Relaxed structures from a DFT study of these cases, among others:
- the reaction ZnCl* + F* → Zn vacancy + ZnFCl(g) at a top Zn atom (originally bonded to 5 F) on ZnF2(110)
- a top Zn atom (originally bonded to 5 F) carrying 1 Cl (the surface has 1 F fewer) on ZnF2(110)
- the reaction Zn* + F* + HCl(g) → ZnCl* + HF(g) at a top Zn atom (originally bonded to 5 F) on ZnF2(110)
- the reaction Zn* + 2 F* → Zn vacancy + ZnF2(g) at a top Zn atom (originally bonded to 5 F) on ZnF2(110)
- the reaction Zn* + 2 F* + SiCl4(g) → Zn vacancy + ZnFCl(g) + SiFCl3(g) at a top Zn atom (originally bonded to 5 F) on ZnF2(110)
- the reaction Zn* + F* + SiCl4(g) → ZnCl* + SiFCl3(g) at a top Zn atom (originally bonded to 5 F) on ZnF2(110)
- the etch reaction ZnF2(s) + HCl(g) → ZnFCl(g) + HF(g) of bulk ZnF2 (P42/mnm)
- the reaction Zn* + 2 F* + HCl(g) → Zn vacancy + ZnFCl(g) + HF(g) at a top Zn atom (originally bonded to 5 F) on ZnF2(110)

They can include metastable forms and reference structures, such as a clean host or a free molecule. Learned potentials proposed many of the starting structures, and made any amorphous part.

A slab (94 F and 47 Zn atoms), relaxed in r2SCAN+rVV10 with the first 40 atoms held:
141
Lattice="13.2354 0 0 6.6177 12.4841 0 0 0 30" pbc="T T F"
F 0.038 0 6
F 6.654 0 6
F 6.655 3.121 6
F 13.273 3.121 6
F 6.655 6.242 6
F 13.272 6.242 6
F 6.656 9.364 6
F 13.272 9.363 6
F 4.474 1.561 6.997
F 11.092 1.561 6.997
F 4.474 4.682 6.997
F 11.091 4.682 6.997
F 4.474 7.803 6.997
F 11.091 7.803 6.997
F 11.091 10.924 6.997
F 17.709 10.924 6.997
Zn 6.56 1.561 7.133
Zn 13.178 1.561 7.133
Zn 6.56 4.682 7.133
Zn 13.178 4.682 7.133
Zn 6.56 7.803 7.133
Zn 13.178 7.803 7.133
Zn 6.56 10.924 7.133
Zn 13.178 10.924 7.133
F 2.024 1.561 7.246
F 8.642 1.561 7.245
F 8.642 4.682 7.246
F 15.259 4.682 7.246
F 8.642 7.803 7.246
F 15.259 7.803 7.245
F 8.642 10.924 7.246
F 15.259 10.924 7.246
Zn 3.267 0 7.312
Zn 9.885 0 7.311
Zn 3.267 3.121 7.311
Zn 9.884 3.121 7.311
Zn 9.884 6.242 7.312
Zn 16.502 6.242 7.311
Zn 9.884 9.363 7.312
Zn 16.502 9.363 7.311
F 6.433 3.138 8.544
F 13.093 3.139 8.546
F 6.437 9.346 8.544
F 13.09 9.345 8.546
F 13.079 0.002 8.552
F 6.448 6.242 8.568
F 13.107 6.242 8.571
F 13.078 12.482 8.552
F 10.016 0.017 9.259
F 3.392 3.129 9.274
F 10.009 3.195 9.283
F 3.4 6.242 9.27
F 10.032 6.242 9.264
F 10.009 9.29 9.283
F 16.629 9.355 9.273
F 10.016 12.467 9.26
F 1.33 1.548 10.4
F 7.926 1.552 10.407
F 7.926 10.934 10.403
F 14.566 10.936 10.399
Zn 9.918 1.595 10.54
Zn 6.604 3.102 10.508
Zn 13.233 3.1 10.512
F 7.883 4.689 10.536
F 14.55 4.706 10.523
F 7.883 7.796 10.538
F 14.551 7.779 10.528
Zn 6.606 9.383 10.508
Zn 13.234 9.384 10.512
Zn 9.918 10.89 10.54
Zn 13.23 0.002 10.571
Zn 3.303 1.542 10.569
F 5.281 1.545 10.625
F 11.913 1.556 10.636
Zn 3.309 4.675 10.56
Zn 6.618 6.242 10.573
Zn 13.214 6.242 10.574
Zn 16.546 7.809 10.56
F 11.913 10.928 10.631
Zn 16.538 10.942 10.567
F 18.516 10.939 10.628
Zn 13.231 12.482 10.57
F 5.298 4.704 10.731
Zn 9.927 4.735 10.684
Zn 9.927 7.749 10.686
F 5.299 7.782 10.736
F 11.968 4.681 10.762
F 11.969 7.803 10.76
F 9.832 0.021 11.841
F 16.468 6.242 11.846
F 9.832 12.463 11.842
F 3.243 3.122 11.873
F 9.832 3.093 11.86
F 9.823 6.241 11.866
F 9.833 9.392 11.86
F 16.481 9.361 11.873
F 6.678 2.981 12.495
F 13.469 2.968 12.49
F 6.68 9.504 12.496
F 13.47 9.517 12.491
F 0.124 0.006 12.584
F 13.364 12.475 12.583
F 6.599 6.241 12.815
F 13.442 6.241 12.787
Zn 13.259 4.498 13.749
Zn 13.261 7.985 13.749
Zn 9.968 0.06 13.796
Zn 3.359 3.095 13.829
Zn 9.96 3.247 13.838
Zn 6.704 4.501 13.783
Zn 3.331 6.241 13.779
Zn 6.706 7.982 13.781
Zn 9.963 9.238 13.838
Zn 16.599 9.388 13.829
Zn 9.968 12.423 13.797
F 4.587 1.517 13.875
F 11.221 1.591 13.94
F 11.363 4.533 13.925
F 11.365 7.95 13.92
F 11.221 10.892 13.941
F 17.824 10.966 13.872
Zn 6.674 1.521 14.035
Zn 13.289 1.525 14.041
F 4.598 4.708 13.972
F 4.598 7.773 13.971
Zn 6.676 10.96 14.038
Zn 13.29 10.957 14.043
F 2.158 1.528 14.119
F 8.736 1.582 14.106
F 15.344 4.696 14.086
F 15.344 7.788 14.082
F 8.737 10.902 14.108
F 15.394 10.954 14.118
F 8.573 4.51 14.165
F 8.575 7.976 14.165
F 6.386 3.126 15.097
F 13.415 3.143 15.108
F 13.413 9.339 15.11
F 6.388 9.354 15.099
F 6.608 -0.001 15.206
F 13.217 -0.001 15.206

A slab (94 F and 47 Zn atoms), relaxed in r2SCAN+rVV10 with the first 40 atoms held:
141
Lattice="13.2354 0 0 6.6177 12.4841 0 0 0 30" pbc="T T F"
F 0.038 0 6
F 6.654 0 6
F 6.655 3.121 6
F 13.273 3.121 6
F 6.655 6.242 6
F 13.272 6.242 6
F 6.656 9.364 6
F 13.272 9.363 6
F 4.474 1.561 6.997
F 11.092 1.561 6.997
F 4.474 4.682 6.997
F 11.091 4.682 6.997
F 4.474 7.803 6.997
F 11.091 7.803 6.997
F 11.091 10.924 6.997
F 17.709 10.924 6.997
Zn 6.56 1.561 7.133
Zn 13.178 1.561 7.133
Zn 6.56 4.682 7.133
Zn 13.178 4.682 7.133
Zn 6.56 7.803 7.133
Zn 13.178 7.803 7.133
Zn 6.56 10.924 7.133
Zn 13.178 10.924 7.133
F 2.024 1.561 7.246
F 8.642 1.561 7.245
F 8.642 4.682 7.246
F 15.259 4.682 7.246
F 8.642 7.803 7.246
F 15.259 7.803 7.245
F 8.642 10.924 7.246
F 15.259 10.924 7.246
Zn 3.267 0 7.312
Zn 9.885 0 7.311
Zn 3.267 3.121 7.311
Zn 9.884 3.121 7.311
Zn 9.884 6.242 7.312
Zn 16.502 6.242 7.311
Zn 9.884 9.363 7.312
Zn 16.502 9.363 7.311
F 13.053 0.013 8.526
F 6.423 3.125 8.535
F 6.422 9.357 8.534
F 13.084 3.125 8.562
F 6.436 6.244 8.551
F 13.097 6.229 8.555
F 13.094 9.363 8.557
F 13.076 12.477 8.558
F 10.081 0.02 9.262
F 3.402 3.14 9.266
F 10.057 3.183 9.279
F 3.394 6.249 9.293
F 10.05 6.236 9.257
F 10.014 9.312 9.283
F 16.652 9.359 9.287
F 10.004 12.454 9.261
F 1.301 1.578 10.415
F 7.937 1.564 10.353
F 7.918 4.655 10.439
F 7.916 7.793 10.432
F 7.934 10.906 10.355
F 14.574 10.917 10.436
Zn 3.306 1.531 10.517
Zn 9.934 1.623 10.531
Zn 6.608 3.093 10.508
F 14.561 4.691 10.52
Zn 6.645 6.222 10.528
Zn 13.22 6.273 10.526
F 14.582 7.818 10.453
Zn 6.624 9.354 10.496
Zn 6.621 12.475 10.47
F 5.284 1.531 10.65
Zn 13.253 3.135 10.555
Zn 3.323 4.694 10.603
Zn 16.55 7.811 10.624
Zn 13.244 9.375 10.564
Zn 9.929 10.875 10.564
Zn 16.556 10.937 10.588
F 18.546 10.924 10.647
Zn 13.257 12.48 10.566
F 5.306 4.675 10.694
Zn 9.931 4.744 10.658
Zn 9.933 7.755 10.672
F 11.939 7.837 10.656
F 11.917 10.929 10.684
F 11.949 1.583 10.763
F 11.972 4.66 10.766
F 5.314 7.782 10.751
F 9.699 0.08 11.782
F 3.117 3.057 11.807
F 9.792 12.464 11.84
F 9.87 3.135 11.887
F 9.85 6.242 11.869
F 16.517 6.244 11.941
F 9.757 9.376 11.893
F 16.557 9.382 11.924
F 6.901 12.428 12.436
F 6.762 2.969 12.494
F 13.409 6.362 12.515
F 6.785 9.374 12.516
F 6.786 6.21 12.581
F 13.421 9.404 12.573
F 13.403 12.47 12.577
F 13.482 3.121 12.743
F 17.86 11.286 13.471
F 4.617 4.424 13.556
Zn 9.851 0.189 13.733
Zn 13.209 1.417 13.728
Zn 3.291 2.99 13.749
Zn 6.665 4.561 13.781
Zn 13.334 4.87 13.82
Zn 6.613 7.794 13.821
Zn 9.885 12.384 13.796
F 4.508 1.438 13.901
F 11.241 1.63 13.852
Zn 9.97 3.363 13.855
Zn 3.57 6.102 13.916
Zn 9.842 9.245 13.876
Zn 16.82 9.584 13.899
Zn 6.575 10.9 13.853
Zn 6.642 1.554 14.02
Zn 13.148 7.893 14
F 11.217 7.972 13.971
F 11.147 10.879 13.97
Zn 13.291 10.931 14.004
F 2.006 1.518 14.15
F 8.571 4.612 14.133
F 8.607 10.909 14.123
F 8.737 1.716 14.157
F 15.41 4.593 14.182
F 16.055 7.848 14.216
F 15.479 11.023 14.19
F 11.606 4.219 14.359
F 8.318 8.24 14.515
F 5.443 9.262 14.639
F 5.356 6.557 14.657
F 13.553 6.328 15.048
F 19.753 12.462 15.021
F 6.61 0.003 15.143
F 6.369 3.157 15.081
F 13.481 9.393 15.142

A molecule (1 Cl, 1 F and 1 Zn atoms), relaxed in r2SCAN+rVV10:
3
pbc="F F F"
Zn -0.069 0.035 0.075
F -1.174 0.583 1.272
Cl 1.243 -0.618 -1.348

A slab (94 F and 47 Zn atoms), relaxed in r2SCAN+rVV10 with the first 40 atoms held:
141
Lattice="13.2354 0 0 6.6177 12.4841 0 0 0 30" pbc="T T F"
F 0.038 0 6
F 6.654 0 6
F 6.655 3.121 6
F 13.273 3.121 6
F 6.655 6.242 6
F 13.272 6.242 6
F 6.656 9.364 6
F 13.272 9.363 6
F 4.474 1.561 6.997
F 11.092 1.561 6.997
F 4.474 4.682 6.997
F 11.091 4.682 6.997
F 4.474 7.803 6.997
F 11.091 7.803 6.997
F 11.091 10.924 6.997
F 17.709 10.924 6.997
Zn 6.56 1.561 7.133
Zn 13.178 1.561 7.133
Zn 6.56 4.682 7.133
Zn 13.178 4.682 7.133
Zn 6.56 7.803 7.133
Zn 13.178 7.803 7.133
Zn 6.56 10.924 7.133
Zn 13.178 10.924 7.133
F 2.024 1.561 7.246
F 8.642 1.561 7.245
F 8.642 4.682 7.246
F 15.259 4.682 7.246
F 8.642 7.803 7.246
F 15.259 7.803 7.245
F 8.642 10.924 7.246
F 15.259 10.924 7.246
Zn 3.267 0 7.312
Zn 9.885 0 7.311
Zn 3.267 3.121 7.311
Zn 9.884 3.121 7.311
Zn 9.884 6.242 7.312
Zn 16.502 6.242 7.311
Zn 9.884 9.363 7.312
Zn 16.502 9.363 7.311
F 13.065 0.013 8.528
F 6.447 3.108 8.528
F 13.08 3.134 8.557
F 6.468 6.236 8.573
F 13.089 6.247 8.562
F 6.469 9.369 8.573
F 13.089 9.359 8.562
F 13.079 12.472 8.556
F 3.405 3.126 9.268
F 10.007 3.123 9.267
F 3.399 6.248 9.273
F 10.004 6.251 9.273
F 10.004 9.353 9.273
F 16.635 9.357 9.273
F 10.007 12.482 9.267
F 16.64 12.479 9.268
F 7.944 1.523 10.409
F 1.326 1.598 10.409
F 7.932 4.643 10.425
F 7.932 10.963 10.425
Zn 13.232 0.038 10.489
Zn 6.615 3.084 10.489
F 14.566 4.688 10.456
F 7.926 7.803 10.485
F 14.569 7.803 10.483
F 14.566 10.918 10.456
F 5.288 1.529 10.642
Zn 3.305 1.561 10.559
Zn 9.923 1.559 10.559
F 11.905 1.592 10.643
Zn 13.231 3.144 10.561
Zn 3.316 4.686 10.567
Zn 9.914 4.685 10.564
Zn 6.617 6.232 10.591
Zn 13.23 6.247 10.556
Zn 9.914 7.802 10.596
Zn 16.559 7.802 10.588
Zn 6.617 9.373 10.591
Zn 13.231 9.358 10.556
Zn 9.914 10.919 10.564
Zn 16.551 10.919 10.567
Zn 13.231 12.461 10.561
F 5.301 4.638 10.662
F 11.9 4.687 10.666
F 5.311 7.803 10.687
F 11.905 7.803 10.667
F 11.9 10.918 10.665
F 18.536 10.967 10.662
F 3.204 0.006 11.87
F 9.862 0.003 11.875
F 3.245 3.118 11.875
F 9.823 3.114 11.87
F 9.787 6.225 11.875
F 16.537 6.232 11.882
F 9.786 9.38 11.875
F 16.537 9.373 11.882
F 0.155 0.179 12.477
F 6.773 2.942 12.478
F 13.366 6.195 12.543
F 13.367 9.409 12.543
F 13.366 3.152 12.573
F 6.753 6.039 12.561
F 6.754 9.566 12.561
F 13.365 12.453 12.573
Zn 6.683 4.544 13.695
F 11.255 7.803 13.664
Zn 6.683 11.061 13.694
Zn 3.361 3.14 13.826
Zn 9.952 3.131 13.822
Zn 3.384 6.286 13.849
Zn 9.926 6.283 13.841
Zn 9.925 9.322 13.841
Zn 16.619 9.318 13.849
Zn 9.952 12.473 13.822
Zn 16.597 12.464 13.827
F 4.59 1.56 13.936
F 11.207 1.56 13.936
F 11.163 4.696 13.933
Zn 13.262 7.803 13.945
F 15.288 7.802 13.914
F 11.163 10.908 13.934
Zn 6.674 1.506 14.007
Zn 13.291 1.615 14.007
F 4.642 4.696 13.98
Zn 13.282 4.71 13.987
Zn 13.282 10.895 13.988
F 17.877 10.908 13.981
F 2.141 1.57 14.135
F 8.759 1.551 14.135
F 8.699 4.687 14.138
F 15.406 4.704 14.119
F 8.699 10.918 14.139
F 15.406 10.9 14.119
F 4.488 7.802 14.327
F 8.915 7.802 14.478
F 6.61 3.177 15.031
F 6.611 12.429 15.03
F 13.219 3.155 15.148
F 13.182 6.26 15.123
F 13.183 9.345 15.124
F 13.22 12.449 15.148

A slab (94 F and 47 Zn atoms), relaxed in r2SCAN+rVV10 with the first 40 atoms held:
141
Lattice="13.2354 0 0 6.6177 12.4841 0 0 0 30" pbc="T T F"
F 0.038 0 6
F 6.654 0 6
F 6.655 3.121 6
F 13.273 3.121 6
F 6.655 6.242 6
F 13.272 6.242 6
F 6.656 9.364 6
F 13.272 9.363 6
F 4.474 1.561 6.997
F 11.092 1.561 6.997
F 4.474 4.682 6.997
F 11.091 4.682 6.997
F 4.474 7.803 6.997
F 11.091 7.803 6.997
F 11.091 10.924 6.997
F 17.709 10.924 6.997
Zn 6.56 1.561 7.133
Zn 13.178 1.561 7.133
Zn 6.56 4.682 7.133
Zn 13.178 4.682 7.133
Zn 6.56 7.803 7.133
Zn 13.178 7.803 7.133
Zn 6.56 10.924 7.133
Zn 13.178 10.924 7.133
F 2.024 1.561 7.246
F 8.642 1.561 7.245
F 8.642 4.682 7.246
F 15.259 4.682 7.246
F 8.642 7.803 7.246
F 15.259 7.803 7.245
F 8.642 10.924 7.246
F 15.259 10.924 7.246
Zn 3.267 0 7.312
Zn 9.885 0 7.311
Zn 3.267 3.121 7.311
Zn 9.884 3.121 7.311
Zn 9.884 6.242 7.312
Zn 16.502 6.242 7.311
Zn 9.884 9.363 7.312
Zn 16.502 9.363 7.311
F 13.044 0.014 8.525
F 6.448 3.11 8.532
F 13.091 6.241 8.548
F 13.074 3.133 8.553
F 6.462 6.236 8.575
F 6.468 9.367 8.575
F 13.093 9.363 8.552
F 13.055 12.471 8.554
F 3.41 0.002 9.266
F 3.411 3.123 9.268
F 10.02 3.142 9.266
F 3.412 6.248 9.272
F 10.011 6.25 9.286
F 10.012 9.34 9.277
F 16.643 9.359 9.275
F 16.66 12.471 9.264
F 7.932 1.513 10.377
F 1.327 1.587 10.381
F 7.935 4.657 10.437
F 14.575 4.686 10.428
F 14.571 10.935 10.413
F 7.92 10.976 10.39
Zn 13.218 0.036 10.485
Zn 9.915 1.552 10.53
Zn 6.628 3.088 10.495
Zn 13.24 3.136 10.547
Zn 13.248 6.245 10.527
F 7.934 7.788 10.489
F 14.581 7.8 10.457
Zn 13.249 9.367 10.536
Zn 9.907 10.922 10.545
Zn 3.303 1.566 10.563
Zn 3.323 4.686 10.563
Zn 9.923 4.697 10.598
Zn 6.619 6.233 10.596
Zn 9.932 7.795 10.643
F 11.934 7.805 10.622
Zn 16.571 7.802 10.58
Zn 6.641 9.369 10.592
Zn 16.551 10.913 10.574
Zn 13.218 12.462 10.555
F 5.286 1.54 10.669
F 11.902 1.594 10.653
F 5.302 4.635 10.664
F 11.921 4.689 10.69
F 5.317 7.809 10.699
F 11.898 10.907 10.689
F 18.534 10.955 10.686
F 9.745 3.076 11.83
F 3.186 0.011 11.865
F 3.225 3.13 11.882
F 9.832 6.222 11.924
F 16.526 6.236 11.886
F 9.677 9.416 11.854
F 16.5 9.357 11.896
F 16.468 12.479 11.871
F 0.164 0.179 12.474
F 6.814 2.961 12.487
F 13.457 3.119 12.548
F 13.482 6.197 12.527
F 13.516 9.456 12.511
F 6.707 6.047 12.576
F 6.78 9.563 12.565
F 13.373 12.462 12.567
F 11.339 7.977 13.261
F 11.227 4.502 13.632
Zn 6.781 4.572 13.719
Zn 6.688 11.064 13.688
Zn 3.328 0 13.814
Zn 9.863 3.091 13.783
Zn 3.339 3.159 13.832
Zn 3.422 6.275 13.842
Zn 13.25 7.84 13.84
Zn 9.948 9.328 13.812
Zn 16.618 12.444 13.819
F 4.586 1.579 13.927
F 11.2 1.554 13.924
Zn 13.27 4.701 13.908
Zn 10.367 6.275 13.89
Zn 16.571 9.308 13.857
F 11.173 10.934 13.883
Zn 6.657 1.517 14.001
Zn 13.279 1.625 14.003
F 4.64 4.679 13.998
Zn 13.279 10.912 13.977
F 17.879 10.888 13.965
F 8.743 1.497 14.144
F 15.251 7.74 14.053
F 2.14 1.58 14.157
F 8.804 4.722 14.165
F 15.37 4.746 14.161
F 8.711 10.908 14.153
F 15.405 10.892 14.165
F 4.483 7.823 14.293
F 9.296 7.716 14.642
F 12.482 6.287 14.876
F 6.668 3.194 15.029
F 6.604 12.437 15.021
F 13.237 3.199 15.126
F 13.125 9.328 15.077
F 13.187 12.457 15.144
